Relaxed surfaces of InBiTe2 (R3m)

Miller indices refer to the conventional cell with roughly a = 4.4 Å, c = 23.8 Å. A slab's termination, or an adsorbate's site, needn't be the most stable one. Unless it was free, the lattice is the bulk crystal's, which may come from another functional.

A (01-15) slab (5 Bi, 5 In and 10 Te atoms), relaxed in PBEsol with the first 4 atoms held:
20
Lattice="4.3826 0 0 2.1913 10.1737 0 0 0 26.97" pbc="T T F"
Te 4.383 9.519 13.175
Bi 4.383 1.586 13.339
Te 2.191 3.837 13.51
In 4.383 6.23 13.795
Te 2.194 4.077 7.305
Bi 4.382 6.266 7.601
Te 2.192 8.518 7.65
In 2.191 0.677 7.822
Te 4.381 1.583 10.225
Bi 2.188 3.81 10.301
Te 4.379 6.072 10.57
In 2.189 8.484 10.765
Te 2.192 7.147 16.154
Bi 4.382 9.489 16.323
Te 4.382 1.496 16.48
In 2.192 3.925 16.838
Te 4.382 4.818 19.079
Bi 2.192 6.952 19.098
Te 4.382 9.306 19.422
In 4.382 1.361 19.622

A (0001) slab (4 Bi, 4 In and 8 Te atoms), relaxed in PBEsol with the first 6 atoms held:
16
Lattice="4.3826 0 0 0 7.5909 0 0 0 30.3961" pbc="T T F"
Te 2.191 1.265 13.147
Te 0 5.061 13.147
In 0 2.53 15.198
In 2.191 6.326 15.198
Te 2.191 1.265 17.389
Te 0 5.061 17.389
In 0 0.047 7.573
Te 2.191 6.325 9.411
Te 0 2.54 9.45
Bi 0 0.043 11.303
Bi 2.191 3.766 11.26
Bi 2.191 6.344 19.166
Bi 0 2.553 19.338
Te 2.191 3.851 21.093
Te 0 7.552 21.109
In 2.191 1.327 22.842

A (01-11) slab (9 Bi, 9 In and 18 Te atoms), relaxed in PBEsol with the first 13 atoms held:
36
Lattice="4.3826 0 0 -2.1913 24.2036 0 0 0 26.3707" pbc="T T F"
In 0 7.129 11.3
Te 2.191 17.361 11.644
Bi 0 11.126 11.935
Te 2.191 4.905 12.228
In 2.191 23.066 12.55
Te 2.191 9.094 12.893
Bi 0 2.86 13.184
Te 0 20.842 13.478
In 2.191 14.8 13.799
Te 2.191 0.828 14.143
Bi 2.191 18.798 14.434
Te 0 12.576 14.727
In 2.191 6.534 15.049
Te 0 13.665 7.177
In 2.191 7.78 7.778
Bi 2.191 11.95 8.255
Te 0 5.513 8.531
In 0 23.579 8.937
Te 0 9.639 9.219
Bi 2.191 3.59 9.585
In 0 15.324 9.837
Te 2.191 21.463 9.8
Te 0 1.39 10.381
Bi 0 19.459 10.846
Te 2.191 13.244 10.98
Te 0 16.725 15.415
Bi 2.191 10.32 15.588
Te 0 4.235 15.892
In 0 22.473 16.357
Te 0 8.427 16.52
Bi 2.191 2.066 16.813
Te 2.191 20.134 17.163
In 0 14.31 17.641
Te 0 0.119 17.746
Bi 0 18.025 18.076
Te 2.191 16.039 19.029

A (13-44) slab (10 Bi, 10 In and 20 Te atoms), relaxed in PBEsol with the first 14 atoms held:
40
Lattice="9.4393 0 0 -1.2999 13.5442 0 0 0 24.8616" pbc="T T F"
Te 5.077 3.33 10.675
Bi 8.012 4.403 11.042
Te 1.497 5.482 11.411
In 8.094 12.153 11.377
Te 1.743 13.134 11.712
Bi 5.977 0.662 12.079
Te 8.901 1.742 12.448
In 6.059 8.413 12.414
Te -0.292 9.393 12.749
Bi 2.642 10.466 13.116
In 4.024 4.672 13.45
Te 5.566 11.545 13.485
Te 7.112 5.653 13.786
Bi 0.608 6.725 14.152
In 0.047 0.11 7.309
Te 3.053 0.944 7.524
Bi 6.037 1.96 8.206
Te 8.869 2.999 8.427
In 6.08 9.679 8.356
Te -0.439 10.804 8.625
Bi 2.379 12.015 9.032
Te 5.453 12.885 9.255
In 3.982 6.24 9.435
Te 7.097 7.034 9.605
In 1.976 2.316 10.134
Bi 0.468 8.185 10.151
Te 3.527 9.234 10.398
In 2.004 1.068 14.485
Te 3.575 7.812 14.576
Te 5.16 1.928 14.686
Bi 8.222 2.881 15.085
Te 1.602 4.036 15.387
In 8.27 10.631 15.588
Te 1.881 11.789 15.818
Bi 5.003 12.782 16.097
Te 9.056 0.351 16.502
In 6.336 7.221 16.569
Te -0.111 7.975 16.813
Bi 2.78 9.252 16.999
Te 5.714 10.17 17.431

A (10-14) slab (10 Bi, 10 In and 20 Te atoms), relaxed in PBEsol with the first 20 atoms held:
40
Lattice="8.7652 0 0 0 9.4393 0 0 0 30.4795" pbc="T T F"
Te 2.191 8.432 11.568
Te 6.574 8.432 11.568
Te 0 4.608 12.497
Te 4.383 4.608 12.497
In 2.191 2.08 12.604
In 6.574 2.08 12.604
Bi 0 7.532 13.638
Bi 4.383 7.532 13.638
Te 0 1.027 14.771
Te 4.383 1.027 14.771
Te 2.191 6.643 15.701
Te 6.574 6.643 15.701
In 0 4.115 15.808
In 4.383 4.115 15.808
Bi 2.191 0.127 16.842
Bi 6.574 0.127 16.842
Te 2.191 3.062 17.975
Te 6.574 3.062 17.975
Te 0 8.677 18.905
Te 4.383 8.677 18.905
Bi 8.763 3.514 7.727
Te 8.764 6.379 8.401
Te 4.384 6.459 8.404
Te 2.229 2.531 9.306
Te 6.532 2.534 9.309
In 0.003 0.135 9.488
In 4.379 9.303 9.474
Bi 2.273 5.528 10.354
Bi 6.492 5.524 10.356
In 2.188 6.217 18.921
In 6.581 6.07 19.147
Bi 4.297 2.175 20.049
Bi 0.093 2.165 20.06
Te 0.142 5.072 21.232
Te 4.25 5.078 21.222
In 4.544 8.321 21.98
In 8.603 8.314 21.978
Te 2.191 0.919 22.051
Te 6.575 1.487 22.179
Bi 6.575 4.344 22.824

A (01-18) slab (14 Bi, 14 In and 28 Te atoms), relaxed in PBEsol with the first 28 atoms held:
56
Lattice="8.7652 0 0 0 12.8813 0 0 0 30.8944" pbc="T T F"
In 0 6.95 11.926
In 4.383 6.95 11.926
Te 0 10.293 12.082
Te 4.383 10.293 12.082
Bi 2.191 12.436 12.758
Bi 6.574 12.436 12.758
Te 0 1.705 13.444
Te 4.383 1.705 13.444
In 2.191 3.968 14.273
In 6.574 3.968 14.273
Te 2.191 7.311 14.429
Te 6.574 7.311 14.429
Bi 0 9.454 15.106
Bi 4.383 9.454 15.106
Te 2.191 11.604 15.792
Te 6.574 11.604 15.792
In 0 0.986 16.621
In 4.383 0.986 16.621
Te 0 4.329 16.777
Te 4.383 4.329 16.777
Bi 2.191 6.472 17.454
Bi 6.574 6.472 17.454
Te 0 8.622 18.14
Te 4.383 8.622 18.14
In 2.191 10.885 18.969
In 6.574 10.885 18.969
Te 2.191 1.347 19.125
Te 6.574 1.347 19.125
In 0.002 0.309 7.405
Te 0 3.423 7.473
Te 4.382 3.488 7.457
Bi 2.231 5.492 8.307
Bi 6.535 5.492 8.302
Te 0 7.682 8.841
Te 4.382 7.659 8.814
In 2.176 9.822 9.599
In 6.589 9.821 9.596
Te 2.171 0.327 9.723
Te 6.596 0.324 9.717
Bi 4.385 2.435 10.256
Bi 8.764 2.474 10.365
Te 2.223 4.603 11.134
Te 6.543 4.609 11.133
Bi 4.397 3.527 19.86
Bi 8.75 3.526 19.859
Te 2.192 5.707 20.513
Te 6.573 5.675 20.502
In 4.418 7.934 21.187
In 8.73 7.934 21.183
Te 0.002 11.226 21.354
Te 4.38 11.231 21.356
Bi 6.574 0.37 21.923
Bi 2.19 0.521 21.971
Te 4.395 2.575 22.763
Te 8.752 2.579 22.763
In 2.191 4.598 23.459

A (11-20) slab (7 Bi, 7 In and 14 Te atoms), relaxed in PBEsol:
28
Lattice="7.5909 0 0 2.5303 7.968 0 0 0 27.6079" pbc="T T F"
In 0.244 0.049 7.196
Te 2.492 2.225 7.311
Te 5.059 5.952 7.294
Bi 7.685 4.044 7.533
Bi 3.803 4.141 9.32
In 6.222 7.964 9.32
Te 6.329 2.24 9.406
Te 8.872 5.981 9.433
In 0.034 0.075 11.634
Te 2.467 2.258 11.623
Te 4.996 6.012 11.645
Bi 7.582 4.098 11.683
In 3.705 0.089 13.804
Te 6.284 2.248 13.804
Bi 3.721 4.121 13.804
Te 8.824 5.995 13.804
Bi 7.582 4.098 15.925
In 0.034 0.075 15.974
Te 2.467 2.258 15.985
Te 4.996 6.012 15.963
Te 6.329 2.24 18.201
Te 8.872 5.981 18.175
Bi 3.803 4.141 18.288
In 6.222 7.964 18.288
Bi 7.685 4.044 20.075
Te 2.492 2.225 20.297
Te 5.059 5.952 20.314
In 0.244 0.049 20.412

A (01-18) slab (7 Bi, 7 In and 14 Te atoms), relaxed in PBEsol with the first 14 atoms held:
28
Lattice="4.3826 0 0 0 12.8813 0 0 0 30.7382" pbc="T T F"
In 0 1.938 11.769
Te 0 5.282 11.926
Bi 2.191 7.424 12.602
Te 0 9.575 13.288
In 2.191 11.838 14.117
Te 2.191 2.299 14.273
Bi 0 4.442 14.95
Te 2.191 6.593 15.636
In 0 8.855 16.465
Te 0 12.199 16.621
Bi 2.191 1.46 17.297
Te 0 3.61 17.984
In 2.191 5.873 18.813
Te 2.191 9.216 18.969
Te 0 11.362 7.348
Bi 2.191 0.452 8.193
Te 0 2.685 8.724
In 2.191 4.8 9.421
Te 2.191 8.187 9.637
Bi 0 10.268 10.128
Te 2.191 12.482 11.022
Bi 0 11.391 19.657
Te 2.191 0.696 20.371
In 0 2.932 21.019
Te 0 6.289 21.286
Bi 2.191 8.317 21.807
Te 0 10.541 22.677
In 2.191 12.612 23.346

A (02-21) slab (7 Bi, 7 In and 14 Te atoms), relaxed in PBEsol with the first 10 atoms held:
28
Lattice="4.3826 0 0 -2.1913 15.9862 0 0 0 28.0381" pbc="T T F"
In 0 7.596 11.806
Bi 0 11.631 12.127
Te 2.191 5.451 12.905
Te 2.191 9.68 13.241
In 2.191 15.439 13.698
Bi 0 3.488 14.019
Te 0 13.294 14.797
Te 2.191 1.537 15.133
In 2.191 7.296 15.59
Bi 2.191 11.331 15.91
Te 0 13.823 7.195
In 2.191 7.983 8.206
Bi 2.191 12.201 8.417
Te 0 5.848 9.186
Te 0 9.989 9.541
In 0 15.676 9.712
Bi 2.191 3.935 10.354
Te 2.191 13.701 11.039
Te 0 1.884 11.3
Te 0 5.176 16.595
Te 0 9.332 17.027
In 0 15.005 17.623
Bi 2.191 2.958 17.737
Te 2.191 12.813 18.619
Te 0 1.188 18.792
In 0 7.029 19.389
Bi 0 10.76 19.615
Te 2.191 8.823 20.675

A (12-32) slab (8 Bi, 8 In and 16 Te atoms), relaxed in PBEsol with the first 12 atoms held:
32
Lattice="9.4393 0 0 -3.3347 9.8583 0 0 0 25.1661" pbc="T T F"
Bi -1.427 4.78 10.561
Te 1.497 5.892 10.814
In 6.059 8.912 11.503
Te 3.043 0.064 11.733
Bi 5.977 1.17 11.985
Te -0.538 2.282 12.239
In 4.024 5.301 12.927
Te 7.112 6.312 13.158
Bi 0.608 7.417 13.41
Te 3.532 8.529 13.663
In 1.989 1.691 14.352
Te 5.077 2.701 14.582
In 0.03 0.137 7.307
Te 2.997 0.995 7.479
Bi 6.033 2.076 7.961
Te -0.625 3.168 8.027
In 3.96 6.284 8.674
Te 6.946 7.257 8.878
Bi 0.292 8.506 9.171
Te 3.381 9.464 9.377
In 1.857 2.619 9.939
Te 5.066 3.678 10.284
Bi 7.996 3.724 14.968
Te 1.567 4.913 15.1
In 6.313 7.771 15.881
Te -0.121 8.991 16.013
Bi 6.322 0.106 16.185
Te -0.341 1.216 16.355
In 4.329 4.527 17.196
Bi 0.768 6.56 17.403
Te 7.302 5.26 17.456
Te 3.669 7.523 17.764

A (01-12) slab (4 Bi, 4 In and 8 Te atoms), relaxed in PBEsol with the first 8 atoms held:
16
Lattice="4.3826 0 0 0 8.3602 0 0 0 27.1812" pbc="T T F"
In 2.191 7.263 10.847
Te 0 4.925 11.432
Bi 2.191 2.76 12.072
Te 0 0.608 12.716
In 0 6.114 14.465
Te 2.191 3.776 15.05
Bi 0 1.611 15.69
Te 2.191 7.819 16.334
In 0 0.078 7.406
Te 2.191 6.122 7.791
Bi 0 4.092 8.569
Te 2.191 1.822 9.057
In 2.191 4.721 18.132
Te 0 2.414 18.626
Bi 2.191 0.145 19.204
Te 0 6.434 19.7

A (10-10) slab (9 Bi, 9 In and 18 Te atoms), relaxed in PBEsol with the first 12 atoms held:
36
Lattice="4.3826 0 0 0 23.9041 0 0 0 27.1115" pbc="T T F"
Te 0 2.245 12.291
In 0 8.022 12.291
Bi 0 12.069 12.291
Te 0 21.907 12.291
Te 2.191 5.971 13.556
Te 2.191 10.213 13.556
In 2.191 15.99 13.556
Bi 2.191 20.037 13.556
In 0 0.054 14.821
Bi 0 4.101 14.821
Te 0 13.939 14.821
Te 0 18.181 14.821
Te 0 13.827 7.224
Te 2.191 21.853 8.528
Bi 2.191 12.32 8.556
In 2.191 8.075 8.697
In 0 15.978 9.597
Bi 0 20.214 9.8
Te 0 6.039 9.855
Te 0 10.168 9.886
In 2.191 23.816 10.861
Te 2.191 14.029 11.032
Te 2.191 18.195 11.104
Bi 2.191 4.211 11.175
Bi 2.191 11.849 16.015
Te 2.191 2.21 16.139
Te 2.191 21.934 16.059
In 2.191 8.025 16.153
Te 0 5.87 17.306
Te 0 10.128 17.261
Bi 0 19.893 17.259
In 0 16.176 17.367
Bi 2.191 3.927 18.548
Te 2.191 18.15 18.519
In 2.191 0.205 18.728
Te 0 2.142 19.827

A (0 1 -1 11) slab (7 Bi, 7 In and 14 Te atoms), relaxed in PBEsol with the first 12 atoms held:
28
Lattice="4.3826 0 0 2.1913 16.0363 0 0 0 28.903" pbc="T T F"
Bi 2.191 4.466 11.984
In 4.383 11.904 12.244
Te 4.383 15.188 12.888
Te 4.383 6.493 12.978
Bi 4.383 1.173 13.87
In 2.191 8.61 14.13
Te 2.191 11.895 14.773
Te 2.191 3.199 14.864
Bi 4.383 13.915 15.756
In 4.383 5.317 16.015
Te 4.383 8.601 16.659
Te 2.191 15.942 16.75
Te 4.383 9.126 7.399
Bi 2.191 10.951 8.502
Te 2.191 5.661 9.201
Te 4.383 13.102 9.381
Bi 4.383 7.611 9.994
In 2.191 15.131 10.306
Te 4.383 2.46 11.147
Te 2.191 9.727 11.179
Bi 2.191 10.638 17.641
In 2.191 2.029 17.729
Te 2.191 5.392 18.524
Te 4.383 12.697 18.72
Bi 4.383 7.298 19.35
In 2.191 14.759 19.595
Te 2.191 9.386 20.521
In 4.383 11.302 21.537

A (13-41) slab (10 Bi, 10 In and 20 Te atoms), relaxed in PBEsol with the first 16 atoms held:
40
Lattice="10.4071 0 0 0.2562 12.1102 0 0 0 25.774" pbc="T T F"
Te 2.111 6.527 10.996
Te 5.358 9.25 11.182
In 9.525 0.847 11.437
Bi 2.217 3.445 11.615
Te 9.749 9.758 12.047
Te 2.334 0.37 12.234
In 6.757 4.078 12.488
Bi 9.856 6.675 12.666
Te 6.725 0.879 13.099
Te 9.972 3.601 13.286
In 3.989 7.308 13.54
Bi 7.088 9.906 13.718
Te 3.956 4.109 14.151
Te 7.204 6.831 14.337
In 1.22 10.539 14.592
Bi 4.063 1.026 14.77
Te 10.549 8.894 7.785
In 7.761 3.168 8.413
Te 7.568 0.021 8.747
Bi 0.286 5.97 8.684
In 0.479 11.926 8.728
Te 0.39 2.912 9.139
In 4.924 6.437 9.375
Bi 8.151 9.227 9.549
Te 4.924 3.348 9.973
Te 8.109 5.998 10.041
In 2.093 9.687 10.314
Bi 5.054 0.291 10.714
Te 1.195 7.26 15.036
Te 4.418 10.003 15.32
Bi 1.135 4.057 15.722
In 8.417 1.598 15.75
Te 1.304 1.078 16.229
Te 8.817 10.462 16.223
In 6.017 4.669 16.664
Bi 8.791 7.228 16.846
Te 5.728 1.445 17.256
Te 9.036 4.276 17.415
Bi 6.209 10.441 17.609
Te 6.311 7.4 18.337

A (21-31) slab (8 Bi, 8 In and 16 Te atoms), relaxed in PBEsol with the first 12 atoms held:
32
Lattice="8.3602 0 0 -3.4462 11.0714 0 0 0 26.2619" pbc="T T F"
Bi 3.909 2.084 11.283
In 0.051 0.883 11.526
Te -0.541 10.241 11.872
Te 3.776 8.982 12.126
Bi 2.76 6.064 12.715
In -1.097 4.863 12.958
Te 1.756 3.149 13.304
Te 6.074 1.891 13.558
Bi 1.611 10.043 14.147
In -2.246 8.843 14.39
Te 0.608 7.129 14.736
Te 4.925 5.87 14.99
In -0.011 0.099 7.485
Te 3.999 8.201 7.985
Bi 2.852 5.244 8.62
In -0.907 3.901 8.673
Te 1.76 2.38 9.028
Te 6.044 1.134 9.181
Bi 1.885 9.304 9.873
Te 0.694 6.348 10.241
In -2.273 7.89 10.211
Te 4.972 4.992 10.708
Bi 3.877 3.015 15.708
In -0.216 1.761 16.003
Te 2.865 0.04 16.098
Te 3.7 9.733 16.435
Bi 2.457 6.789 17.098
In -1.078 5.493 17.23
Te 1.623 3.949 17.547
Te 5.901 2.639 17.9
Bi 1.472 10.657 18.129
Te 0.423 7.828 18.869

A (31-42) slab (10 Bi, 10 In and 20 Te atoms), relaxed in PBEsol with the first 16 atoms held:
40
Lattice="8.3602 0 0 3.7652 15.1189 0 0 0 25.6226" pbc="T T F"
Te 8.968 6.537 11.052
Bi 8.823 13.48 11.239
Te 4.925 5.308 11.424
In 4.965 12.308 11.594
Te 7.819 10.634 12.101
Bi 3.909 2.458 12.288
Te 3.776 9.405 12.473
In 8.411 1.286 12.643
Te 6.67 14.731 13.15
Bi 2.76 6.556 13.336
Te 10.988 13.503 13.522
In 7.263 5.383 13.691
Te 1.756 3.71 14.198
Bi 9.972 10.653 14.385
Te 6.074 2.481 14.57
In 6.114 9.481 14.74
Te 4.829 4.068 7.207
In 4.903 11.189 7.705
Bi 3.929 1.423 8.277
Te 3.822 8.24 8.287
In 3.949 15.037 8.536
Te 6.566 13.553 9.105
Bi 2.989 5.475 9.152
In 7.076 4.138 9.295
Te 10.922 12.272 9.303
Te 1.778 2.529 9.898
Bi 10.128 9.397 10.286
Te 6.093 1.285 10.374
In 6.054 8.227 10.54
Te 8.99 7.786 15.265
Bi 8.588 14.648 15.4
Te 4.888 6.425 15.607
In 5.04 13.287 15.748
Te 7.794 11.857 16.209
Bi 3.659 3.553 16.531
Te 3.78 10.481 16.516
In 8.552 2.613 16.817
Te 2.688 0.756 17.226
Bi 2.769 7.608 17.262
Te 1.731 4.827 18.305

A (11-26) slab (7 Bi, 7 In and 14 Te atoms), relaxed in PBEsol with the first 10 atoms held:
28
Lattice="7.5909 0 0 2.5303 9.0938 0 0 0 27.776" pbc="T T F"
In 6.326 1.748 11.934
Bi 2.53 6.351 11.965
Te 7.591 7.989 12.866
Te 1.265 3.668 12.99
In 2.53 0.692 13.854
Bi 6.326 5.295 13.885
Te 3.795 6.933 14.786
Te 5.061 2.612 14.91
Bi 2.53 4.239 15.805
In 8.856 8.73 15.774
Te 5.119 6.834 7.277
In 6.225 4.131 8.261
Bi 2.69 8.232 8.283
Te 5.153 1.074 9.039
Te 8.915 5.776 9.13
Bi 6.423 7.578 9.896
In 2.699 2.813 10.018
Te 3.836 9.037 10.899
Te 5.062 4.73 11.073
Te 7.531 5.889 16.672
Te 1.258 1.56 16.849
In 5.145 7.723 17.669
Bi 6.228 3.091 17.863
Te 4.977 0.434 18.619
Te 3.777 4.858 18.645
Bi 2.47 2.311 19.43
In 8.656 6.323 19.564
Te 7.555 3.628 20.488

A (1 1 -2 12) slab (7 Bi, 7 In and 14 Te atoms), relaxed in PBEsol with the first 12 atoms held:
28
Lattice="7.5909 0 0 2.5303 11.8456 0 0 0 23.4948" pbc="T T F"
Te 7.591 6.133 10.178
In 8.856 9.134 10.222
Bi 6.326 3.254 10.269
Te 5.061 0.384 10.369
Bi 2.53 1.633 11.743
Te 3.795 4.512 11.652
In 5.061 7.513 11.696
Te 3.795 10.608 11.843
Te 7.591 2.89 13.126
Bi 6.326 0.011 13.217
In 1.265 5.891 13.17
Te 7.591 8.986 13.317
In 6.249 0.623 7.493
Te 5.119 3.632 7.505
Te 7.491 9.455 7.455
Bi 6.254 6.746 7.614
Te 3.692 7.67 8.683
In 5.014 10.608 8.755
Te 1.239 1.929 8.943
Bi 2.668 4.731 8.891
Te 3.835 1.308 14.58
In 5.147 4.401 14.646
Bi 4.913 10.357 14.599
Te 3.763 7.381 14.786
Te 7.68 5.634 15.921
Bi 8.877 8.418 15.888
In 1.248 2.544 15.962
Te 2.452 11.456 16.002

A (0 1 -1 11) slab (7 Bi, 7 In and 14 Te atoms), relaxed in PBEsol with the first 10 atoms held:
28
Lattice="4.3826 0 0 2.1913 16.0363 0 0 0 27.7516" pbc="T T F"
Bi 2.191 4.466 11.984
In 4.383 11.904 12.244
Te 4.383 15.188 12.888
Te 4.383 6.493 12.978
Bi 4.383 1.173 13.87
In 2.191 8.61 14.13
Te 2.191 11.895 14.773
Te 2.191 3.199 14.864
Bi 4.383 13.915 15.756
In 4.383 5.317 16.015
Te 4.383 9.069 7.33
Bi 2.191 10.895 8.421
In 2.191 2.435 8.759
Te 2.191 5.554 9.109
Te 4.383 13.029 9.331
Bi 4.383 7.587 9.964
In 2.191 15.049 10.259
Te 4.383 2.407 11.008
Te 2.191 9.589 11.087
Te 4.383 8.678 16.697
Te 2.191 16.027 16.739
In 2.191 2.143 17.83
Bi 2.191 10.66 17.755
Te 2.191 5.346 18.344
Te 4.383 12.735 18.708
Bi 4.383 7.369 19.375
In 2.191 14.757 19.563
Te 2.191 9.294 20.407

A (11-29) slab (14 Bi, 14 In and 28 Te atoms), relaxed in PBEsol with the first 22 atoms held:
56
Lattice="10.4071 0 0 1.8456 15.0692 0 0 0 26.292" pbc="T T F"
Te 8.127 1.554 11.119
Te 9.05 9.089 11.119
In 4.911 0.673 11.415
In 5.834 8.208 11.415
Te 2.111 2.291 11.8
Te 3.033 9.825 11.8
Bi 9.856 3.891 12.301
Bi 10.779 11.426 12.301
Te 7.204 5.491 12.81
Te 8.127 13.025 12.81
In 3.989 4.61 13.106
In 4.911 12.145 13.106
Te 1.188 6.228 13.491
Te 2.111 13.762 13.491
Bi 8.01 0.294 13.991
Bi 8.933 7.828 13.991
Te 5.358 1.893 14.5
Te 6.281 9.428 14.5
In 2.143 1.012 14.796
In 3.066 8.547 14.796
Te 9.749 2.63 15.181
Te 10.672 10.164 15.181
Bi 4.962 14.871 7.6
Te 0.573 1.171 7.815
Te 1.506 8.606 7.772
In 8.861 7.982 8.179
In 7.812 0.146 8.307
Te 4.864 1.969 8.431
Te 5.892 9.434 8.538
Bi 3.236 10.697 8.943
Bi 2.304 3.597 9.141
Te 9.96 5.144 9.423
Te 10.949 12.614 9.475
In 7.627 11.698 9.674
In 6.831 4.285 9.912
Te 4.032 5.856 10.101
Te 4.887 13.439 10.167
Bi 1.396 7.399 10.505
Bi 2.194 14.93 10.612
Bi 8.056 11.86 15.67
Bi 7.042 4.254 15.783
Te 5.33 13.34 16.05
Te 4.406 5.933 16.06
In 1.987 12.54 16.432
In 1.364 4.895 16.546
Te 9.74 14.155 16.845
Te 8.81 6.627 16.888
Bi 6.115 8.164 17.17
Bi 5.111 1.003 17.334
Te 2.372 2.073 17.59
Te 3.426 9.664 17.848
In 10.393 9.036 18.034
In 9.423 1.529 18.092
Te 6.763 3.124 18.527
Te 7.716 10.614 18.56
Bi 5.077 11.89 18.578
